Relaxed structures: Sr2Ti3O8

In Sr2Ti3O8, every Ti atom was replaced by Si or Mo. Each began in the structure of Sr2Ti3O8, and the atoms and the lattice relaxed within its symmetry.

Sr2Ti3O8 (C2/m), relaxed in r2SCAN (VASP):
{"group": "C2/m", "cell": {"a": 11.741, "b": 6.146, "c": 5.132, "beta": 110.04}, "sites": [["O", "4i", 0.0946, 0, 0.3996], ["O", "4i", 0.1014, 0.5, 0.4687], ["O", "8j", 0.0961, 0.2176, 0.8861], ["Sr", "4i", 0.2241, 0.5, 0.1681], ["Ti", "2a", 0, 0, 0], ["Ti", "4h", 0, 0.2648, 0.5]]}

Sr2Ti3O8 (C2/m), relaxed in PBEsol (VASP):
{"group": "C2/m", "cell": {"a": 11.658, "b": 6.117, "c": 5.107, "beta": 110.0}, "sites": [["O", "4i", 0.0951, 0, 0.3999], ["O", "4i", 0.1016, 0.5, 0.4674], ["O", "8j", 0.097, 0.2177, 0.8868], ["Sr", "4i", 0.2246, 0.5, 0.168], ["Ti", "2a", 0, 0, 0], ["Ti", "4h", 0, 0.2649, 0.5]]}

Sr2Ti3O8 (C2/m), relaxed in TPSS (VASP):
{"group": "C2/m", "cell": {"a": 11.783, "b": 6.164, "c": 5.157, "beta": 110.02}, "sites": [["O", "4i", 0.0946, 0, 0.4003], ["O", "4i", 0.1014, 0.5, 0.4671], ["O", "8j", 0.0971, 0.2175, 0.887], ["Sr", "4i", 0.2244, 0.5, 0.1686], ["Ti", "2a", 0, 0, 0], ["Ti", "4h", 0, 0.2638, 0.5]]}

Sr2Si3O8 (C2/m), unstable to distortion according to a learned potential, relaxed in PBEsol (VASP):
{"group": "C2/m", "cell": {"a": 11.615, "b": 5.682, "c": 4.726, "beta": 109.34}, "sites": [["O", "4i", 0.0907, 0, 0.3921], ["O", "4i", 0.0972, 0.5, 0.4744], ["O", "8j", 0.0844, 0.2177, 0.878], ["Si", "2a", 0, 0, 0], ["Si", "4h", 0, 0.2649, 0.5], ["Sr", "4i", 0.223, 0.5, 0.1701]]}

Sr2Mo3O8 (C2/m), unstable to distortion according to a learned potential, relaxed in PBEsol (VASP):
{"group": "C2/m", "cell": {"a": 12.161, "b": 5.843, "c": 4.945, "beta": 104.51}, "sites": [["Mo", "2a", 0, 0, 0], ["Mo", "4h", 0, 0.228, 0.5], ["O", "4i", 0.0869, 0.5, 0.4224], ["O", "4i", 0.1165, 0, 0.3959], ["O", "8j", 0.1025, 0.2309, 0.888], ["Sr", "4i", 0.2281, 0.5, 0.1803]]}

Sr2Mo3O8 (C2/m), unstable to distortion according to a learned potential, relaxed in TPSS (VASP):
{"group": "C2/m", "cell": {"a": 12.275, "b": 5.902, "c": 4.999, "beta": 104.6}, "sites": [["Mo", "2a", 0, 0, 0], ["Mo", "4h", 0, 0.2279, 0.5], ["O", "4i", 0.0869, 0.5, 0.4222], ["O", "4i", 0.1166, 0, 0.3975], ["O", "8j", 0.1027, 0.2304, 0.8876], ["Sr", "4i", 0.2274, 0.5, 0.1796]]}

Sr2Mo3O8 (C2/m), held on the lattice of Sr2Ti3O8, relaxed in r2SCAN (VASP):
{"group": "C2/m", "cell": {"a": 11.742, "b": 6.146, "c": 5.132, "beta": 110.04}, "sites": [["Mo", "2a", 0, 0, 0], ["Mo", "4h", 0, 0.3003, 0.5], ["O", "4i", 0.0918, 0, 0.4036], ["O", "4i", 0.1305, 0.5, 0.4878], ["O", "8j", 0.0978, 0.2244, 0.8967], ["Sr", "4i", 0.2336, 0.5, 0.1688]]}

Sr2Mo3O8 (C2/m), held on the lattice of Sr2Ti3O8, relaxed in PBEsol (VASP):
{"group": "C2/m", "cell": {"a": 11.658, "b": 6.117, "c": 5.107, "beta": 110.0}, "sites": [["Mo", "2a", 0, 0, 0], ["Mo", "4h", 0, 0.2957, 0.5], ["O", "4i", 0.0914, 0, 0.4081], ["O", "4i", 0.1288, 0.5, 0.4843], ["O", "8j", 0.0994, 0.2235, 0.8956], ["Sr", "4i", 0.2329, 0.5, 0.1679]]}
